Relaxed crystal structures

MgMnTeO6 (P312), relaxed in r2SCAN+U:
{"group": "P312", "cell": {"a": 4.97, "c": 4.535}, "sites": [["Mg", "1a", 0, 0, 0], ["Mn", "1d", "1/3", "2/3", 0.5], ["Te", "1f", "2/3", "1/3", 0.5], ["O", "6l", 0.0035, 0.3578, 0.7298]]}

MgMn7O8 (P-42m), relaxed in r2SCAN+U:
{"group": "P-42m", "cell": {"a": 4.677, "c": 9.547}, "sites": [["Mg", "1a", 0, 0, 0], ["Mn", "1b", 0.5, 0.5, 0.5], ["Mn", "1c", 0, 0, 0.5], ["Mn", "1d", 0.5, 0.5, 0], ["Mn", "4m", 0, 0.5, 0.247], ["O", "4n", 0.2421, 0.2421, 0.1202], ["O", "4n", 0.2504, 0.2504, 0.6265]]}

MgMn19O20 (I-4), relaxed in r2SCAN+U:
{"group": "I-4", "cell": {"a": 10.463, "c": 9.607}, "sites": [["Mg", "2a", 0, 0, 0], ["Mn", "2b", 0, 0, 0.5], ["Mn", "2c", 0, 0.5, 0.25], ["Mn", "2d", 0, 0.5, 0.75], ["Mn", "8g", 0.4, 0.7995, -0.0008], ["Mn", "8g", 0.3002, 0.1008, -0.0003], ["Mn", "8g", 0.2, 0.9007, 0.2489], ["Mn", "8g", 0.1004, 0.1969, 0.2469], ["O", "8g", 0.1455, 0.0476, 0.1192], ["O", "8g", 0.5499, 0.8497, 0.1253], ["O", "8g", 0.9501, 0.6504, 0.125], ["O", "8g", 0.3503, 0.4502, 0.1261], ["O", "8g", 0.7489, 0.251, 0.1262]]}

Mn5TeO8 (R-3m), relaxed in r2SCAN+U:
{"group": "R-3m", "cell": {"a": 6.149, "c": 16.037}, "sites": [["Te", "3a", 0, 0, 0], ["Mn", "9d", 0.5, 0, 0.5], ["Mn", "6c", 0, 0, 0.3557], ["O", "6c", 0, 0, 0.2316], ["O", "18h", 0.1481, -0.1481, 0.0715]]}

MgMn19O20 (C2/m), relaxed in r2SCAN+U:
{"group": "C2/m", "cell": {"a": 10.299, "b": 15.748, "c": 5.458, "beta": 100.15}, "sites": [["Mg", "2a", 0, 0, 0], ["Mn", "4g", 0, 0.1977, 0], ["Mn", "4g", 0, 0.3996, 0], ["Mn", "4i", 0.2504, 0, 0.7492], ["Mn", "8j", 0.2497, 0.1997, 0.7504], ["Mn", "8j", 0.2494, 0.4001, 0.751], ["Mn", "2d", 0, 0.5, 0.5], ["Mn", "4h", 0, 0.0983, 0.5], ["Mn", "4h", 0, 0.2989, 0.5], ["O", "4i", 0.1224, 0, 0.3623], ["O", "8j", 0.1254, 0.1998, 0.3763], ["O", "8j", 0.1254, 0.3999, 0.3751], ["O", "4i", 0.3763, 0, 0.1251], ["O", "8j", 0.3749, 0.2007, 0.1241], ["O", "8j", 0.378, 0.4035, 0.1226]]}

MgMn19O20 (Pm), relaxed in r2SCAN+U:
{"group": "Pm", "cell": {"a": 5.764, "b": 16.995, "c": 5.411, "beta": 90.12}, "sites": [["Mg", "1a", 0, 0, 0], ["Mn", "2c", -0.0068, 0.1965, -0.0027], ["Mn", "2c", -0.006, 0.3997, -0.0015], ["Mn", "2c", 0.497, 0.0995, -0.002], ["Mn", "2c", 0.4969, 0.2994, -0.0014], ["Mn", "1b", 0.4936, 0.5, -0.0022], ["Mn", "1a", 0.3381, 0, 0.5021], ["Mn", "2c", 0.3433, 0.1988, 0.4979], ["Mn", "2c", 0.3438, 0.4002, 0.4982], ["Mn", "2c", 0.8445, 0.0991, 0.4994], ["Mn", "2c", 0.8431, 0.2994, 0.4996], ["Mn", "1b", 0.8452, 0.5, 0.4983], ["O", "1a", 0.0068, 0, 0.3648], ["O", "2c", 0.0065, 0.1992, 0.3772], ["O", "2c", 0.0068, 0.3996, 0.3778], ["O", "2c", 0.5077, 0.099, 0.3785], ["O", "2c", 0.5066, 0.2995, 0.3793], ["O", "1b", 0.508, 0.5, 0.3776], ["O", "1a", 0.3225, 0, 0.881], ["O", "2c", 0.3328, 0.1991, 0.8791], ["O", "2c", 0.3326, 0.3997, 0.8792], ["O", "2c", 0.8374, 0.0948, 0.8816], ["O", "2c", 0.8351, 0.2983, 0.8778], ["O", "1b", 0.8313, 0.5, 0.8777]]}
